Relaxed point defects in Co13Pt3 (P-6m2)

Each is one defect in a periodic cell, named by the atoms that it adds and removes. Nearby atoms may have rearranged, and its site needn't be the most stable one. Unless it was free, the lattice is the bulk crystal's, which may come from another functional.

One interstitial S atom (Co52Pt12S, net moment 101.7 μB), relaxed in r2SCAN with the lattice free:
65
Lattice="5.177 -0.0024 8.2919 5.177 0.0024 -8.2919 -5.177 8.9449 -0.0026" pbc="T T T"
Co 5.179 1.46 -6.271
Co 3.831 3.77 -6.305
Co 2.58 5.912 -6.306
Co 1.246 8.241 -6.279
Co 3.9 0.748 -4.164
Co 6.457 0.748 -4.164
Pt 5.179 3.028 -4.214
Co 1.351 5.2 -4.183
Co 3.8 5.19 -4.178
Co 0.002 7.462 -4.223
Pt 2.621 7.462 -4.234
Co 2.579 3.094 -4.147
S 5.179 0.001 -2.434
Pt 2.564 1.526 -2.061
Pt 7.793 1.526 -2.061
Co 1.315 3.763 -2.075
Co 3.769 3.824 -2.129
Co 6.588 3.824 -2.129
Co 2.596 5.833 -2.142
Pt 0.002 5.959 -2.082
Pt 5.179 5.981 -2.096
Co 4.019 8.286 -2.139
Co 5.179 2.014 -1.836
Co -1.747 7.962 -1.846
Co 1.75 7.962 -1.846
Co 5.179 0.009 -0.092
Co -3.76 6.782 -0.066
Co 3.763 6.782 -0.066
Co 0.002 0.017 0.006
Co 2.523 0.012 0.041
Co 7.834 0.012 0.041
Co -1.23 2.281 0.003
Co 1.234 2.281 0.003
Co 3.847 2.3 0.049
Co 6.511 2.3 0.049
Co 0.002 4.414 -0.007
Co 5.179 4.362 -0.048
Co 2.586 4.467 -0.01
Co -1.324 6.659 0.032
Co 1.327 6.659 0.032
Co -1.234 8.25 1.941
Co 1.238 8.25 1.941
Co 5.179 1.461 1.969
Co 1.349 3.767 1.987
Co 3.851 3.773 2.019
Co 6.507 3.773 2.019
Co 2.601 5.909 1.986
Pt 5.179 5.989 1.974
Co 3.935 8.238 2.013
Pt 2.577 1.508 2.109
Pt 7.781 1.508 2.109
Pt 0.002 5.964 2.08
Co 3.967 0.727 4.133
Co 6.391 0.727 4.133
Pt 5.179 2.998 4.099
Co 2.602 3.092 4.145
Co 1.381 5.188 4.114
Co 3.829 5.198 4.108
Pt 2.56 7.46 4.058
Co 0.002 7.563 4.101
Co 5.179 1.491 6.209
Co 3.866 3.761 6.217
Co 2.585 5.831 6.15
Co 1.161 8.284 6.153
Co 2.595 4.464 8.282
